Relaxed structures from a DFT study of the etch step *Ru + *Br → RuBr(g) (the Ru is an adatom, and takes Br from the terrace) on Ru(0001) with 1.0 Br per nm² on its terrace

They can include metastable forms and reference structures, such as a clean host or a free molecule. Learned potentials proposed many of the starting structures, and made any amorphous part.

A slab (1 Br and 65 Ru atoms), relaxed in r2SCAN+rVV10 with the first 32 atoms held:
66
Lattice="10.788 0 0 -5.394 9.3427 0 0 0 20" pbc="T T F"
Ru 0 1.557 6
Ru 2.697 1.557 6
Ru 5.394 1.557 6
Ru 8.091 1.557 6
Ru -1.348 3.893 6
Ru 1.349 3.893 6
Ru 4.046 3.893 6
Ru 6.743 3.893 6
Ru -2.697 6.229 6
Ru 0 6.229 6
Ru 2.697 6.229 6
Ru 5.394 6.229 6
Ru -4.045 8.564 6
Ru -1.348 8.564 6
Ru 1.349 8.564 6
Ru 4.046 8.564 6
Ru 1.349 0.779 8.126
Ru 4.045 0.779 8.126
Ru 6.743 0.779 8.126
Ru 9.44 0.779 8.126
Ru 0 3.114 8.126
Ru 2.697 3.114 8.126
Ru 5.394 3.114 8.126
Ru 8.091 3.114 8.126
Ru -1.348 5.45 8.126
Ru 1.349 5.45 8.126
Ru 4.046 5.45 8.126
Ru 6.743 5.45 8.126
Ru -2.697 7.786 8.126
Ru 0 7.786 8.126
Ru 2.697 7.786 8.126
Ru 5.394 7.786 8.126
Ru -0.006 1.558 10.248
Ru 5.39 1.56 10.248
Ru 8.093 1.56 10.248
Ru 1.347 3.899 10.244
Ru -0.002 6.23 10.239
Ru 5.386 6.232 10.249
Ru 1.343 8.563 10.243
Ru 4.048 8.565 10.245
Ru 2.7 1.545 10.258
Ru -1.356 3.899 10.25
Ru 4.051 3.898 10.251
Ru 6.738 3.89 10.253
Ru -2.694 6.232 10.252
Ru 2.69 6.225 10.256
Ru -4.042 8.559 10.261
Ru -1.358 8.571 10.261
Ru 1.338 0.771 12.313
Ru 4.085 0.77 12.299
Ru 6.749 0.771 12.303
Ru 9.402 0.758 12.299
Ru -0.004 3.131 12.32
Ru 2.704 3.092 12.315
Ru 5.405 3.127 12.305
Ru 8.075 3.117 12.294
Ru -1.339 5.461 12.302
Ru 6.729 5.451 12.305
Ru -2.692 7.763 12.301
Ru -0.02 7.797 12.31
Ru 5.398 7.782 12.309
Ru 1.227 5.415 12.367
Ru 4.18 5.383 12.376
Ru 2.692 7.94 12.365
Ru 2.689 6.241 14.002
Br 1.332 2.305 14.396

A slab (1 Br and 65 Ru atoms), relaxed in r2SCAN+rVV10 with the first 32 atoms held:
66
Lattice="10.788 0 0 -5.394 9.3427 0 0 0 20" pbc="T T F"
Ru 0 1.557 6
Ru 2.697 1.557 6
Ru 5.394 1.557 6
Ru 8.091 1.557 6
Ru -1.348 3.893 6
Ru 1.349 3.893 6
Ru 4.046 3.893 6
Ru 6.743 3.893 6
Ru -2.697 6.229 6
Ru 0 6.229 6
Ru 2.697 6.229 6
Ru 5.394 6.229 6
Ru -4.045 8.564 6
Ru -1.348 8.564 6
Ru 1.349 8.564 6
Ru 4.046 8.564 6
Ru 1.349 0.779 8.126
Ru 4.045 0.779 8.126
Ru 6.743 0.779 8.126
Ru 9.44 0.779 8.126
Ru 0 3.114 8.126
Ru 2.697 3.114 8.126
Ru 5.394 3.114 8.126
Ru 8.091 3.114 8.126
Ru -1.348 5.45 8.126
Ru 1.349 5.45 8.126
Ru 4.046 5.45 8.126
Ru 6.743 5.45 8.126
Ru -2.697 7.786 8.126
Ru 0 7.786 8.126
Ru 2.697 7.786 8.126
Ru 5.394 7.786 8.126
Ru -0.002 1.564 10.248
Ru 2.697 1.556 10.249
Ru 5.391 1.556 10.248
Ru 8.088 1.565 10.248
Ru -1.351 3.895 10.246
Ru 2.689 6.226 10.246
Ru 5.398 6.226 10.247
Ru 4.044 8.564 10.229
Ru 1.344 3.894 10.251
Ru 4.041 3.901 10.255
Ru 6.743 3.893 10.25
Ru -2.69 6.233 10.259
Ru -0.011 6.233 10.258
Ru -4.046 8.559 10.253
Ru -1.351 8.555 10.264
Ru 1.343 8.56 10.252
Ru 1.379 0.805 12.291
Ru 4.042 0.76 12.309
Ru 6.707 0.806 12.292
Ru 9.436 0.793 12.312
Ru 0.014 3.122 12.303
Ru 8.071 3.122 12.304
Ru -1.351 5.441 12.308
Ru 1.319 5.455 12.305
Ru 4.042 5.53 12.349
Ru 6.766 5.456 12.304
Ru -2.691 7.787 12.303
Ru -0.013 7.786 12.303
Ru 2.702 7.769 12.323
Ru 5.382 7.77 12.324
Ru 2.571 3.048 12.37
Ru 5.516 3.045 12.373
Ru 4.043 3.884 14.024
Br 4.039 8.617 14.396

A slab (1 Br and 65 Ru atoms), relaxed in r2SCAN+rVV10 with the first 32 atoms held:
66
Lattice="10.788 0 0 -5.394 9.3427 0 0 0 20" pbc="T T F"
Ru 0 1.557 6
Ru 2.697 1.557 6
Ru 5.394 1.557 6
Ru 8.091 1.557 6
Ru -1.348 3.893 6
Ru 1.349 3.893 6
Ru 4.046 3.893 6
Ru 6.743 3.893 6
Ru -2.697 6.229 6
Ru 0 6.229 6
Ru 2.697 6.229 6
Ru 5.394 6.229 6
Ru -4.045 8.564 6
Ru -1.348 8.564 6
Ru 1.349 8.564 6
Ru 4.046 8.564 6
Ru 1.349 0.779 8.126
Ru 4.045 0.779 8.126
Ru 6.743 0.779 8.126
Ru 9.44 0.779 8.126
Ru 0 3.114 8.126
Ru 2.697 3.114 8.126
Ru 5.394 3.114 8.126
Ru 8.091 3.114 8.126
Ru -1.348 5.45 8.126
Ru 1.349 5.45 8.126
Ru 4.046 5.45 8.126
Ru 6.743 5.45 8.126
Ru -2.697 7.786 8.126
Ru 0 7.786 8.126
Ru 2.697 7.786 8.126
Ru 5.394 7.786 8.126
Ru 0.004 1.558 10.249
Ru 5.384 1.559 10.25
Ru 8.089 1.564 10.242
Ru -1.351 3.894 10.244
Ru 1.345 3.895 10.245
Ru 4.047 3.894 10.245
Ru 6.74 3.895 10.245
Ru -2.699 6.23 10.245
Ru -0.006 6.236 10.247
Ru 5.394 6.236 10.247
Ru 2.695 1.549 10.269
Ru 2.693 6.231 10.283
Ru -4.043 8.571 10.258
Ru -1.354 8.572 10.257
Ru 1.344 8.562 10.253
Ru 4.047 8.562 10.254
Ru 1.35 0.785 12.302
Ru 4.038 0.783 12.301
Ru 6.735 0.784 12.308
Ru 9.441 0.787 12.309
Ru 0.002 3.129 12.297
Ru 2.694 3.101 12.311
Ru 5.39 3.131 12.298
Ru 8.087 3.149 12.29
Ru -1.339 5.449 12.304
Ru 6.727 5.45 12.306
Ru -2.699 7.779 12.302
Ru -0.052 7.781 12.31
Ru 5.442 7.782 12.309
Ru 1.212 5.366 12.362
Ru 4.177 5.365 12.363
Ru 2.692 7.878 12.375
Ru 2.696 6.088 14.019
Br 8.091 0.211 14.445

A slab (1 Br and 65 Ru atoms), relaxed in r2SCAN+rVV10 with the first 32 atoms held:
66
Lattice="10.788 0 0 -5.394 9.3427 0 0 0 22.5" pbc="T T F"
Ru 0 1.557 6
Ru 2.697 1.557 6
Ru 5.394 1.557 6
Ru 8.091 1.557 6
Ru -1.348 3.893 6
Ru 1.349 3.893 6
Ru 4.046 3.893 6
Ru 6.743 3.893 6
Ru -2.697 6.229 6
Ru 0 6.229 6
Ru 2.697 6.229 6
Ru 5.394 6.229 6
Ru -4.045 8.564 6
Ru -1.348 8.564 6
Ru 1.349 8.564 6
Ru 4.046 8.564 6
Ru 1.349 0.779 8.126
Ru 4.045 0.779 8.126
Ru 6.743 0.779 8.126
Ru 9.44 0.779 8.126
Ru 0 3.114 8.126
Ru 2.697 3.114 8.126
Ru 5.394 3.114 8.126
Ru 8.091 3.114 8.126
Ru -1.348 5.45 8.126
Ru 1.349 5.45 8.126
Ru 4.046 5.45 8.126
Ru 6.743 5.45 8.126
Ru -2.697 7.786 8.126
Ru 0 7.786 8.126
Ru 2.697 7.786 8.126
Ru 5.394 7.786 8.126
Ru -0.007 1.559 10.248
Ru 5.39 1.56 10.249
Ru 8.092 1.56 10.248
Ru 1.346 3.899 10.244
Ru -0.002 6.23 10.239
Ru 5.385 6.233 10.249
Ru 1.343 8.563 10.243
Ru 4.048 8.565 10.246
Ru 2.7 1.544 10.258
Ru -1.356 3.899 10.25
Ru 4.051 3.898 10.251
Ru 6.738 3.89 10.254
Ru -2.695 6.232 10.252
Ru 2.689 6.225 10.255
Ru -4.042 8.559 10.261
Ru -1.359 8.572 10.26
Ru 1.339 0.772 12.312
Ru 4.084 0.769 12.299
Ru 6.75 0.77 12.304
Ru 9.402 0.759 12.299
Ru -0.004 3.131 12.32
Ru 2.704 3.092 12.314
Ru 5.406 3.129 12.306
Ru 8.075 3.117 12.294
Ru -1.339 5.462 12.302
Ru 6.728 5.451 12.304
Ru -2.691 7.764 12.301
Ru -0.021 7.796 12.311
Ru 5.398 7.782 12.309
Ru 1.227 5.415 12.366
Ru 4.179 5.383 12.376
Ru 2.692 7.939 12.366
Ru 2.688 6.241 14.002
Br 1.333 2.302 14.395

A molecule (1 Br and 1 Ru atoms, net moment 3 μB), relaxed in r2SCAN+rVV10:
2
pbc="F F F"
Ru 0.046 1.088 -0.427
Br -0.046 -1.088 0.427

A slab (1 Br and 65 Ru atoms), relaxed in r2SCAN+rVV10 with the first 32 atoms held:
66
Lattice="10.788 0 0 -5.394 9.3427 0 0 0 22.5" pbc="T T F"
Ru 0 1.557 6
Ru 2.697 1.557 6
Ru 5.394 1.557 6
Ru 8.091 1.557 6
Ru -1.348 3.893 6
Ru 1.349 3.893 6
Ru 4.046 3.893 6
Ru 6.743 3.893 6
Ru -2.697 6.229 6
Ru 0 6.229 6
Ru 2.697 6.229 6
Ru 5.394 6.229 6
Ru -4.045 8.564 6
Ru -1.348 8.564 6
Ru 1.349 8.564 6
Ru 4.046 8.564 6
Ru 1.349 0.779 8.126
Ru 4.045 0.779 8.126
Ru 6.743 0.779 8.126
Ru 9.44 0.779 8.126
Ru 0 3.114 8.126
Ru 2.697 3.114 8.126
Ru 5.394 3.114 8.126
Ru 8.091 3.114 8.126
Ru -1.348 5.45 8.126
Ru 1.349 5.45 8.126
Ru 4.046 5.45 8.126
Ru 6.743 5.45 8.126
Ru -2.697 7.786 8.126
Ru 0 7.786 8.126
Ru 2.697 7.786 8.126
Ru 5.394 7.786 8.126
Ru -1.357 3.9 10.242
Ru 1.345 3.9 10.248
Ru 4.049 3.9 10.241
Ru 6.74 3.892 10.241
Ru -1.352 8.564 10.248
Ru 4.044 8.564 10.248
Ru 0.001 1.555 10.253
Ru 2.693 1.554 10.252
Ru 5.389 1.557 10.254
Ru 8.092 1.556 10.254
Ru -2.705 6.237 10.264
Ru 0 6.223 10.254
Ru 2.693 6.223 10.254
Ru 5.398 6.236 10.264
Ru -4.047 8.553 10.26
Ru 1.347 8.561 10.252
Ru 4.067 0.788 12.306
Ru 6.739 0.779 12.299
Ru 9.413 0.788 12.306
Ru -0.153 3.06 12.336
Ru 2.846 3.057 12.338
Ru 5.38 3.115 12.302
Ru 8.099 3.115 12.302
Ru 6.74 5.44 12.304
Ru -1.365 5.465 12.311
Ru 4.057 5.466 12.31
Ru -2.686 7.771 12.302
Ru 0.009 7.772 12.308
Ru 2.685 7.772 12.308
Ru 5.379 7.771 12.302
Ru 1.345 0.76 12.357
Ru 1.345 5.59 12.393
Ru 1.347 3.682 13.996
Br 1.341 1.216 14.915

A slab (1 Br and 65 Ru atoms), relaxed in r2SCAN+rVV10 with the first 32 atoms held:
66
Lattice="10.788 0 0 -5.394 9.3427 0 0 0 22.5" pbc="T T F"
Ru 0 1.557 6
Ru 2.697 1.557 6
Ru 5.394 1.557 6
Ru 8.091 1.557 6
Ru -1.348 3.893 6
Ru 1.349 3.893 6
Ru 4.046 3.893 6
Ru 6.743 3.893 6
Ru -2.697 6.229 6
Ru 0 6.229 6
Ru 2.697 6.229 6
Ru 5.394 6.229 6
Ru -4.045 8.564 6
Ru -1.348 8.564 6
Ru 1.349 8.564 6
Ru 4.046 8.564 6
Ru 1.349 0.779 8.126
Ru 4.045 0.779 8.126
Ru 6.743 0.779 8.126
Ru 9.44 0.779 8.126
Ru 0 3.114 8.126
Ru 2.697 3.114 8.126
Ru 5.394 3.114 8.126
Ru 8.091 3.114 8.126
Ru -1.348 5.45 8.126
Ru 1.349 5.45 8.126
Ru 4.046 5.45 8.126
Ru 6.743 5.45 8.126
Ru -2.697 7.786 8.126
Ru 0 7.786 8.126
Ru 2.697 7.786 8.126
Ru 5.394 7.786 8.126
Ru -0.001 1.558 10.25
Ru 2.695 1.558 10.248
Ru -1.351 3.895 10.248
Ru 1.345 3.895 10.248
Ru 4.044 3.894 10.248
Ru 6.74 3.894 10.25
Ru -0.003 6.23 10.248
Ru 2.695 6.229 10.249
Ru -1.351 8.566 10.25
Ru 4.043 8.566 10.249
Ru 5.389 1.56 10.251
Ru 8.091 1.559 10.25
Ru -2.706 6.233 10.264
Ru 5.398 6.234 10.265
Ru -4.048 8.558 10.265
Ru 1.347 8.563 10.25
Ru 1.346 0.762 12.311
Ru 4.043 0.784 12.306
Ru 6.739 0.781 12.297
Ru 9.437 0.785 12.306
Ru 5.388 3.113 12.307
Ru 8.092 3.112 12.306
Ru 6.74 5.445 12.306
Ru -1.367 5.461 12.312
Ru 4.059 5.461 12.311
Ru -2.693 7.791 12.305
Ru 0.002 7.785 12.306
Ru 2.692 7.784 12.306
Ru 5.384 7.79 12.306
Ru -0.114 3.053 12.359
Ru 2.806 3.051 12.362
Ru 1.344 5.579 12.358
Ru 1.351 3.893 14.03
Br 1.364 3.883 16.376

A slab (1 Br and 65 Ru atoms), relaxed in r2SCAN+rVV10 with the first 32 atoms held:
66
Lattice="10.788 0 0 -5.394 9.3427 0 0 0 22.5" pbc="T T F"
Ru 0 1.557 6
Ru 2.697 1.557 6
Ru 5.394 1.557 6
Ru 8.091 1.557 6
Ru -1.348 3.893 6
Ru 1.349 3.893 6
Ru 4.046 3.893 6
Ru 6.743 3.893 6
Ru -2.697 6.229 6
Ru 0 6.229 6
Ru 2.697 6.229 6
Ru 5.394 6.229 6
Ru -4.045 8.564 6
Ru -1.348 8.564 6
Ru 1.349 8.564 6
Ru 4.046 8.564 6
Ru 1.349 0.779 8.126
Ru 4.045 0.779 8.126
Ru 6.743 0.779 8.126
Ru 9.44 0.779 8.126
Ru 0 3.114 8.126
Ru 2.697 3.114 8.126
Ru 5.394 3.114 8.126
Ru 8.091 3.114 8.126
Ru -1.348 5.45 8.126
Ru 1.349 5.45 8.126
Ru 4.046 5.45 8.126
Ru 6.743 5.45 8.126
Ru -2.697 7.786 8.126
Ru 0 7.786 8.126
Ru 2.697 7.786 8.126
Ru 5.394 7.786 8.126
Ru 2.691 1.548 10.236
Ru 5.387 1.555 10.247
Ru 8.088 1.557 10.244
Ru 4.039 3.895 10.246
Ru -0.013 6.232 10.236
Ru 2.695 6.227 10.247
Ru -1.35 8.566 10.246
Ru 1.341 8.565 10.247
Ru -0.001 1.567 10.264
Ru -1.343 3.889 10.263
Ru 1.344 3.894 10.272
Ru 6.744 3.893 10.258
Ru -2.709 6.231 10.259
Ru 5.393 6.23 10.26
Ru -4.051 8.556 10.26
Ru 4.043 8.57 10.257
Ru 1.356 0.732 12.3
Ru 4.037 0.789 12.307
Ru 6.74 0.781 12.296
Ru 9.435 0.761 12.297
Ru 5.389 3.107 12.304
Ru 8.071 3.123 12.297
Ru 4.031 5.446 12.333
Ru 6.736 5.44 12.302
Ru -1.388 5.485 12.302
Ru -2.691 7.792 12.302
Ru 0.002 7.778 12.306
Ru 2.685 7.79 12.303
Ru 5.378 7.789 12.302
Ru 2.84 3.03 12.361
Ru -0.09 3.068 12.394
Ru 1.343 5.617 12.359
Ru 1.637 4.062 14.058
Br -0.384 2.906 14.949
